Relaxed surfaces of GaNi8Co7 (Cmmm)

Miller indices refer to the conventional cell with roughly a = 9.9 Å, b = 14.0 Å, c = 2.5 Å. A slab's termination, or an adsorbate's site, needn't be the most stable one. Unless it was free, the lattice is the bulk crystal's, which may come from another functional.

A (110) slab (14 Co, 2 Ga and 16 Ni atoms, net moment 36.2 μB), relaxed in r2SCAN with the first 16 atoms held:
32
Lattice="2.4874 0 0 0 8.5478 0 0 0 28.2014" pbc="T T F"
Ni 0 1.488 11.017
Ni 1.244 7.86 11.03
Co 1.244 3.609 11.056
Co 0 5.729 11.06
Ga 0 0 13.086
Ni 1.244 2.168 13.083
Ni 0 4.274 13.086
Ni 1.244 6.38 13.089
Ni 1.244 0.688 15.142
Co 0 2.819 15.112
Co 1.244 4.939 15.116
Ni 0 7.06 15.155
Ni 0 1.362 17.137
Co 1.244 3.498 17.121
Co 0 5.636 17.137
Co 1.244 7.773 17.154
Ni 0 4.374 7.045
Co 0 0.074 7.074
Co 1.244 2.248 7.093
Ni 1.244 6.501 7.069
Co 1.244 0.777 8.999
Co 0 2.927 9.025
Co 1.244 5.032 9.042
Ni 0 7.179 9.031
Ni 1.244 2.041 19.117
Ni 0 4.199 19.119
Co 1.244 6.34 19.164
Co 0 8.455 19.182
Ni 1.244 0.608 21.158
Ni 1.244 4.938 21.15
Ni 0 7.042 21.154
Ga 0 2.776 21.272

A (041) slab (42 Co, 6 Ga and 48 Ni atoms, net moment 108.3 μB), relaxed in r2SCAN:
96
Lattice="9.8901 0 0 -4.8562 8.6158 0 0 0 24.1563" pbc="T T F"
Ga -3.6 7.882 6.646
Ni 0 1.471 7.017
Ni 3.753 7.894 7.017
Co 4.933 1.425 7.123
Co 7.43 1.437 7.117
Ni 2.468 1.463 7.064
Ni -1.215 3.604 7.063
Co 1.26 3.593 7.122
Co 3.75 3.587 7.1
Co 6.215 3.619 7.123
Ni -2.41 5.727 7.066
Ni 4.971 5.747 7.064
Co 0.033 5.759 7.107
Co 2.522 5.754 7.122
Ni -1.138 7.904 7.066
Ni 1.298 7.904 7.063
Ni 7.395 0.005 9.032
Co 3.713 2.188 9.029
Co 6.173 2.172 9.036
Ni 8.66 2.171 9.032
Ni -2.431 4.318 9.048
Co 0.029 4.333 9.044
Co 4.951 4.306 9.029
Co -1.188 6.472 9.039
Co 1.273 6.462 9.044
Ga -4.813 8.59 8.951
Ni 0.078 8.614 9.048
Ni 2.487 0.005 9.051
Ni 1.267 2.187 9.051
Co 2.482 4.328 9.055
Ni 3.751 6.438 9.051
Ni 6.251 6.447 9.051
Ga 8.648 0.726 11.049
Ni 1.244 0.736 11.073
Ni 3.687 0.737 11.067
Ni 6.129 0.729 11.052
Ni 0.02 2.928 11.068
Co 2.475 2.895 11.087
Co 4.934 2.896 11.085
Ni 7.408 2.919 11.052
Co 1.258 5.044 11.077
Co 3.727 5.038 11.087
Ni 6.203 5.042 11.067
Co -1.212 5.057 11.078
Co -2.428 7.197 11.056
Co 0.033 7.189 11.078
Ni 2.493 7.161 11.068
Ni 5.004 7.17 11.073
Ni 0.007 1.464 13.104
Ni 2.449 1.456 13.089
Ni 4.892 1.457 13.083
Ga 7.379 1.467 13.107
Ni -1.213 3.648 13.088
Co 1.247 3.62 13.079
Co 3.708 3.612 13.1
Ni 6.166 3.638 13.083
Co -2.446 5.771 13.069
Co 0.022 5.765 13.079
Co 2.493 5.752 13.079
Ni 4.968 5.767 13.089
Co -3.654 7.913 13.071
Co -1.194 7.914 13.069
Ni 1.261 7.881 13.088
Ni 3.762 7.89 13.104
Co 2.423 0.005 15.127
Ni 4.869 0.006 15.106
Ni 7.366 0.022 15.124
Co 9.853 0.021 15.12
Ni 1.202 2.195 15.109
Ni 3.65 2.188 15.105
Ni 8.631 2.188 15.124
Co 0.007 4.346 15.112
Co 2.468 4.337 15.118
Ni 4.92 4.362 15.105
Ni 7.42 4.371 15.106
Co -1.202 6.481 15.101
Co 1.251 6.476 15.112
Ni 3.712 6.491 15.109
Co 6.22 6.503 15.127
Ga 6.093 2.218 15.205
Co 1.204 0.768 17.033
Co 8.596 0.756 17.04
Co 1.247 5.05 17.049
Co -1.242 5.055 17.034
Co 0.02 7.216 17.034
Co 4.956 7.19 17.033
Ni 3.668 0.73 17.092
Ni 6.136 0.722 17.14
Ni -0.017 2.905 17.093
Ni 2.419 2.905 17.091
Ni 7.418 2.915 17.14
Ni 3.691 5.082 17.091
Ni 6.199 5.062 17.092
Co -2.47 7.222 17.056
Ni 2.495 7.205 17.093
Ga 4.88 2.927 17.51

A (210) slab (35 Co, 5 Ga and 40 Ni atoms, net moment 91.7 μB), relaxed in r2SCAN with the first 40 atoms held:
80
Lattice="2.4874 0 0 0 29.5012 0 0 0 28.6146" pbc="T T F"
Ni 1.244 4.602 11.705
Co 1.244 11.967 11.694
Co 1.244 19.351 11.669
Ni 1.244 26.741 11.667
Ni 0 17.3 12.214
Ni 0 2.513 12.315
Co 0 9.907 12.265
Ga 0 24.657 12.265
Co 1.244 7.847 12.836
Ni 1.244 15.212 12.824
Co 1.244 0.462 12.861
Ni 1.244 22.573 12.863
Ni 0 5.797 13.439
Co 0 13.172 13.438
Ni 0 20.548 13.439
Co 0 27.924 13.439
Co 1.244 3.748 14.041
Co 1.244 11.132 14.017
Ni 1.244 18.522 14.014
Ni 1.244 25.884 14.053
Co 0 1.688 14.612
Ni 0 9.081 14.562
Ga 0 16.438 14.612
Ni 0 23.795 14.663
Ni 1.244 6.993 15.172
Ni 1.244 14.354 15.211
Co 1.244 21.744 15.208
Co 1.244 29.129 15.183
Co 0 4.952 15.786
Ni 0 12.329 15.786
Co 0 19.705 15.787
Ni 0 27.079 15.786
Co 1.244 2.913 16.364
Ni 1.244 10.303 16.362
Ni 1.244 17.665 16.4
Co 1.244 25.03 16.389
Ni 0 0.862 16.909
Ga 0 8.219 16.96
Ni 0 15.576 17.011
Co 0 22.97 16.96
Ni 1.244 20.97 7.169
Ga 0 11.5 7.631
Ni 0 18.941 7.635
Ni 1.244 9.436 8.24
Co 1.244 16.946 8.23
Ni 0 7.422 8.796
Co 0 14.884 8.769
Ni 0 22.226 8.802
Ni 1.244 12.851 9.292
Ni 1.244 5.405 9.363
Co 1.244 20.157 9.384
Ga 0 3.297 9.838
Co 0 18.113 9.922
Ni 0 10.741 9.988
Co 1.244 8.668 10.514
Co 1.244 16.033 10.47
Ni 1.244 23.412 10.502
Ni 1.244 1.272 10.556
Co 0 6.633 11.074
Ni 0 13.988 11.077
Co 0 21.41 11.079
Ni 0 28.762 11.135
Ni 1.244 6.146 17.512
Co 1.244 13.489 17.545
Co 1.244 20.945 17.528
Ni 1.244 28.291 17.492
Co 0 26.241 18.049
Ni 0 4.143 18.093
Co 0 11.493 18.116
Ni 0 18.889 18.127
Ni 1.244 2.129 18.57
Co 1.244 24.151 18.636
Co 1.244 16.846 18.737
Co 0 14.76 19.301
Ni 0 22.129 19.265
Co 1.244 12.773 19.831
Ni 1.244 20.084 19.828
Co 0 18.057 20.407
Co 1.244 15.969 20.961
Ni 0 13.971 21.533

A (310) slab (28 Co, 4 Ga and 32 Ni atoms, net moment 73.1 μB), relaxed in r2SCAN with the first 32 atoms held:
64
Lattice="2.4874 0 0 0 21.4112 0 0 0 29.3067" pbc="T T F"
Ni 0 0.594 11.757
Ni 1.244 5.906 11.824
Co 0 11.288 11.81
Co 1.244 16.647 11.825
Ni 0 3.956 12.618
Ni 1.244 9.327 12.644
Co 0 14.662 12.618
Ni 1.244 19.996 12.593
Ni 1.244 2.006 13.412
Co 1.244 12.677 13.412
Co 0 18.035 13.427
Ni 0 7.318 13.479
Ga 0 0 14.236
Co 1.244 5.34 14.246
Ni 0 10.706 14.236
Co 1.244 16.072 14.225
Co 0 3.376 15.045
Ni 0 14.093 14.992
Co 1.244 8.735 15.06
Ni 1.244 19.405 15.059
Ni 1.244 12.084 15.827
Ni 1.244 1.415 15.878
Co 0 6.75 15.853
Ni 0 17.455 15.853
Co 1.244 4.764 16.646
Ni 1.244 15.505 16.647
Co 0 10.123 16.661
Ni 0 20.817 16.714
Ni 0 2.793 17.47
Co 1.244 8.16 17.46
Ga 0 13.499 17.47
Co 1.244 18.839 17.481
Ni 0 1.722 7.083
Ga 0 15.735 7.839
Co 1.244 21.213 7.857
Co 0 19.213 8.595
Co 1.244 3.08 8.65
Ni 1.244 13.751 8.669
Ni 1.244 17.257 9.347
Co 0 1.161 9.393
Ni 0 11.814 9.448
Co 0 4.536 10.21
Ni 1.244 9.875 10.232
Co 1.244 20.546 10.173
Ni 0 15.239 10.265
Ga 0 7.836 10.917
Co 1.244 2.612 10.999
Co 1.244 13.24 11.014
Ni 0 18.587 10.994
Co 1.244 0.832 18.309
Ni 0 6.135 18.274
Ni 1.244 11.474 18.252
Co 0 16.859 18.294
Ni 1.244 4.163 19.044
Ni 0 9.552 19.054
Ni 1.244 14.931 19.085
Co 0 20.255 19.086
Ni 1.244 7.605 19.747
Co 0 2.206 19.828
Co 1.244 18.286 19.843
Co 1.244 0.206 20.629
Ni 0 16.295 20.646
Ni 0 19.695 21.446
Ni 1.244 17.727 22.131
